Crystal record: CuInSnTeSe3 (P1)

This crystal was modelled from AgInSnTe4 (I-4; itself a constructed crystal) by replacing Ag by Cu, then replacing 75% of the Te by Se in an ordered pattern.

How was it computed?
VASP relaxed the cell in HSE06, with PBE PAW potentials (Cu, Se, In_d, Sn_d, Te_GW), a 500 eV cutoff, Gaussian smearing of 0.02 eV, 25% exact exchange screened at 0.2 1/Å, and energies, forces and stresses corrected to twice the k-points along each axis by r2SCAN's change. A copy was also relaxed with r2SCAN (VASP).

Computing times, on virtual CPUs of a shared Intel Xeon server
Method | k-points | One run
HSE06 (VASP) | 3×3×3 | 7.8 min on 16 CPUs
r2SCAN (VASP) | 6×6×6 | 5.2 min on 16 CPUs
revM06 (VASP) | 3×3×3 | 3.2 min on 16 CPUs
One run is the wall time to compute the 7-atom cell from scratch, at fixed geometry with those k-points, plus any analysis of its bands, orbitals and charges, which differs between methods. Semilocal runs correct the energies, forces and stresses of HSE06 (VASP) for a coarse k-mesh, and a single run's time leaves them out.

Spin-orbit coupling is left out of the properties listed below, though the crystal holds Te. The HSE06 k-mesh is coarse, which can put its gap about 0.05 eV off.

What does the calculation predict?
Method | Band gap (eV) | Formation energy (eV/atom) | Volume per atom (Å³)
HSE06 | 1.20 | −0.454 | 28.59
r2SCAN | 0.56 | −0.437 | 28.42

In HSE06 the gap is direct; the valence edge is mainly Se p and Te p. revM06 typically makes a semiconductor's gap 1.3 eV too wide. The hybrid revM06 in the program VASP disagrees on the band gap, giving 2.70 eV. Local-orbital PBEsol in the program SIESTA disagrees on the band gap, giving 0.12 eV.

What is known of its stability?
At 0 K, the machine-learned potential PET-MAD-S 1.6+D3(BJ) finds no imaginary vibration in a supercell of 56 atoms. Its HSE06 energy of mixing from CuInSnTe4 and CuInSnSe4 in the I-4 structure is +6 meV/atom.

Where are the atoms?
data_CuInSnTeSe3
_symmetry_space_group_name_H-M 'P1'
_symmetry_Int_Tables_number 1
_cell_length_a 5.816
_cell_length_b 5.843
_cell_length_c 7.074
_cell_angle_alpha 112.53
_cell_angle_beta 113.21
_cell_angle_gamma 90.94
loop_
_atom_site_label
_atom_site_fract_x
_atom_site_fract_y
_atom_site_fract_z
Cu1 0.0093 0.0007 0.0079
In1 0.2397 0.7385 0.4926
Sn1 0.4963 0.5046 0.003
Se1 0.3844 0.3531 0.2571
Se2 0.1021 0.6213 0.7585
Se3 0.8608 0.8937 0.2536
Te1 0.6574 0.1381 0.7273